Relaxed structures: Fm-3m Ar(110) on Cmcm CaPtO3(110)

2 cells of Ar(110) on 1 of CaPtO3(110), with [001] along [1-10]; the film is strained by +0.5% and −0.1% in the plane and +0.3% along its normal. The learned potential PET-MAD placed the film on the substrate, for up to three pairs of terminations. DFT then relaxed up to 6 Å on each side of the interface, with the rest of the substrate held and the rest of the film rigid, and the same atoms of each slab alone.

The interface (Ar20Ca16O48Pt16), relaxed in r2SCAN+rVV10:
100
Lattice="5.169 0 0 0 7.3569 0 0 0 56" pbc="T T F"
O 3.294 3.848 6.641
O 3.296 7.208 6.641
Ca 4.43 1.849 7.064
O 1.185 5.524 7.357
Pt 1.821 3.723 7.819
Pt 1.823 7.325 7.817
O 2.482 1.846 8.114
Ca 4.245 5.526 8.086
O 5.115 0.323 8.859
O 5.117 3.361 8.859
O 2.249 3.976 9.74
O 2.246 7.058 9.739
Ca 3.471 1.84 10.102
O 4.982 5.518 10.413
Pt 0.562 3.679 10.775
Pt 0.561 7.355 10.775
O 1.331 1.838 11.05
Ca 2.967 5.518 11.471
O 4.042 0.347 11.89
O 4.042 3.331 11.89
O 1.294 4.026 12.663
O 1.294 7.009 12.663
Ca 2.44 1.839 13.029
O 3.996 5.518 13.525
Pt 4.775 0 13.773
Pt 4.775 3.679 13.773
O 0.385 1.839 14.022
Ca 1.94 5.518 14.518
O 3.087 0.347 14.884
O 3.087 3.331 14.884
O 0.339 4.026 15.656
O 0.339 7.009 15.656
Ca 1.485 1.839 16.022
O 3.041 5.518 16.518
Pt 3.82 0 16.767
Pt 3.82 3.679 16.767
O 4.599 1.839 17.015
Ca 0.986 5.518 17.512
O 2.132 0.347 17.877
O 2.132 3.331 17.877
O 4.553 4.026 18.65
O 4.553 7.009 18.65
Ca 0.53 1.839 19.015
O 2.086 5.518 19.512
Pt 2.865 0 19.76
Pt 2.865 3.679 19.76
O 3.644 1.839 20.009
Ca 0.03 5.518 20.505
O 1.177 0.347 20.871
O 1.177 3.331 20.871
O 3.598 4.026 21.643
O 3.598 7.009 21.643
Ca 4.744 1.839 22.009
O 1.131 5.518 22.505
Pt 1.91 0 22.754
Pt 1.91 3.679 22.754
O 2.689 1.839 23.002
Ca 4.245 5.518 23.498
O 0.222 0.347 23.864
O 0.222 3.331 23.864
O 2.637 4.012 24.636
O 2.637 7.023 24.635
Ca 3.715 1.838 25.044
O 0.162 5.517 25.479
Pt 0.943 -0.001 25.744
Pt 0.943 3.677 25.744
O 1.703 1.838 26.105
Ca 3.192 5.516 26.423
O 4.436 0.3 26.777
O 4.435 3.376 26.776
O 1.582 4.004 27.657
O 1.583 7.026 27.657
Ca 2.458 1.836 28.391
O 4.205 5.514 28.388
Pt 4.889 0.023 28.685
Pt 4.889 3.648 28.684
O 0.373 1.836 29.142
Ca 2.24 5.513 29.43
O 3.407 0.161 29.832
O 3.405 3.507 29.829
Ar 0.631 5.417 32.043
Ar 0.596 1.745 32.254
Ar 3.167 3.59 33.974
Ar 3.171 7.223 33.961
Ar 0.533 1.708 35.928
Ar 0.541 5.389 35.868
Ar 3.087 3.547 37.782
Ar 3.087 7.225 37.782
Ar 0.503 1.708 39.618
Ar 0.503 5.386 39.618
Ar 3.087 3.547 41.455
Ar 3.087 7.225 41.455
Ar 0.503 1.708 43.291
Ar 0.503 5.386 43.291
Ar 3.075 3.533 45.283
Ar 3.075 7.211 45.283
Ar 0.467 1.687 47.206
Ar 0.467 5.365 47.206
Ar 3.048 3.535 49.125
Ar 3.048 7.213 49.125

The strained slab of Fm-3m Ar(110) alone (Ar20), relaxed in r2SCAN+rVV10:
20
Lattice="5.169 0 0 0 7.3569 0 0 0 30.24" pbc="T T F"
Ar 0.512 5.32 6.541
Ar 0.468 1.672 6.577
Ar 3.067 3.501 8.488
Ar 3.073 7.175 8.483
Ar 0.499 1.692 10.448
Ar 0.518 5.369 10.402
Ar 3.119 3.579 12.357
Ar 3.119 7.258 12.357
Ar 0.534 1.74 14.193
Ar 0.534 5.419 14.193
Ar 3.119 3.579 16.029
Ar 3.119 7.258 16.029
Ar 0.534 1.74 17.865
Ar 0.534 5.419 17.865
Ar 3.106 3.565 19.858
Ar 3.106 7.244 19.858
Ar 0.498 1.72 21.781
Ar 0.498 5.398 21.781
Ar 3.079 3.567 23.699
Ar 3.079 7.246 23.699

The interface (Ar20Ca16O48Pt16), relaxed in r2SCAN+rVV10:
100
Lattice="5.169 0 0 0 7.3569 0 0 0 57.6" pbc="T T F"
O 0.733 0.928 6.73
O 3.147 4.321 7.287
Ca 4.322 2.398 7.4
O 0.853 5.71 7.985
Pt 1.425 0.264 8.35
Pt 1.645 3.95 8.415
O 2.377 2.01 8.524
Ca 4.006 5.598 9.005
O 5.011 3.416 9.478
O 5.018 0.347 9.556
O 2.263 7.033 10.25
O 2.223 3.99 10.319
Ca 3.392 1.832 10.588
O 4.973 5.515 11.116
Pt 0.545 3.674 11.388
Pt 0.584 7.351 11.397
O 1.341 1.837 11.624
Ca 2.92 5.553 12.097
O 4.042 0.347 12.49
O 4.042 3.331 12.49
O 1.294 4.026 13.263
O 1.294 7.009 13.263
Ca 2.44 1.839 13.629
O 3.996 5.518 14.125
Pt 4.775 0 14.373
Pt 4.775 3.679 14.373
O 0.385 1.839 14.622
Ca 1.94 5.518 15.118
O 3.087 0.347 15.484
O 3.087 3.331 15.484
O 0.339 4.026 16.256
O 0.339 7.009 16.256
Ca 1.485 1.839 16.622
O 3.041 5.518 17.118
Pt 3.82 0 17.367
Pt 3.82 3.679 17.367
O 4.599 1.839 17.615
Ca 0.986 5.518 18.111
O 2.132 0.347 18.477
O 2.132 3.331 18.477
O 4.553 4.026 19.25
O 4.553 7.009 19.25
Ca 0.53 1.839 19.615
O 2.086 5.518 20.111
Pt 2.865 0 20.36
Pt 2.865 3.679 20.36
O 3.644 1.839 20.609
Ca 0.03 5.518 21.105
O 1.177 0.347 21.471
O 1.177 3.331 21.471
O 3.598 4.026 22.243
O 3.598 7.009 22.243
Ca 4.744 1.839 22.609
O 1.131 5.518 23.105
Pt 1.91 0 23.353
Pt 1.91 3.679 23.353
O 2.689 1.839 23.602
Ca 4.245 5.518 24.098
O 0.222 0.347 24.464
O 0.222 3.331 24.464
O 2.656 4.017 25.235
O 2.63 7.005 25.228
Ca 3.768 1.805 25.616
O 0.17 5.514 26.103
Pt 0.934 0.001 26.327
Pt 0.977 3.678 26.335
O 1.724 1.835 26.611
Ca 3.298 5.508 27.15
O 4.479 3.361 27.391
O 4.429 0.332 27.469
O 1.677 6.994 28.142
O 1.699 3.949 28.243
Ca 2.736 1.713 28.687
O 4.341 5.34 29.199
Pt 5.092 3.404 29.294
Pt 0.118 7.106 29.366
O 0.727 1.651 29.701
O 3.578 2.994 30.376
Ca 2.42 4.937 30.351
O 0.873 6.461 30.957
Ar 4.146 1.14 33.133
Ar 4.038 4.847 33.272
Ar 1.534 2.959 35.102
Ar 1.53 6.679 35.084
Ar 4.13 2.631 37.567
Ar 4.13 6.307 37.557
Ar 1.548 0.799 39.391
Ar 1.548 4.478 39.391
Ar 4.133 2.639 41.227
Ar 4.133 6.317 41.227
Ar 1.548 0.799 43.064
Ar 1.548 4.478 43.064
Ar 4.133 2.639 44.9
Ar 4.133 6.317 44.9
Ar 1.536 0.785 46.892
Ar 1.536 4.464 46.892
Ar 4.096 2.618 48.815
Ar 4.096 6.296 48.815
Ar 1.508 0.787 50.734
Ar 1.508 4.466 50.734
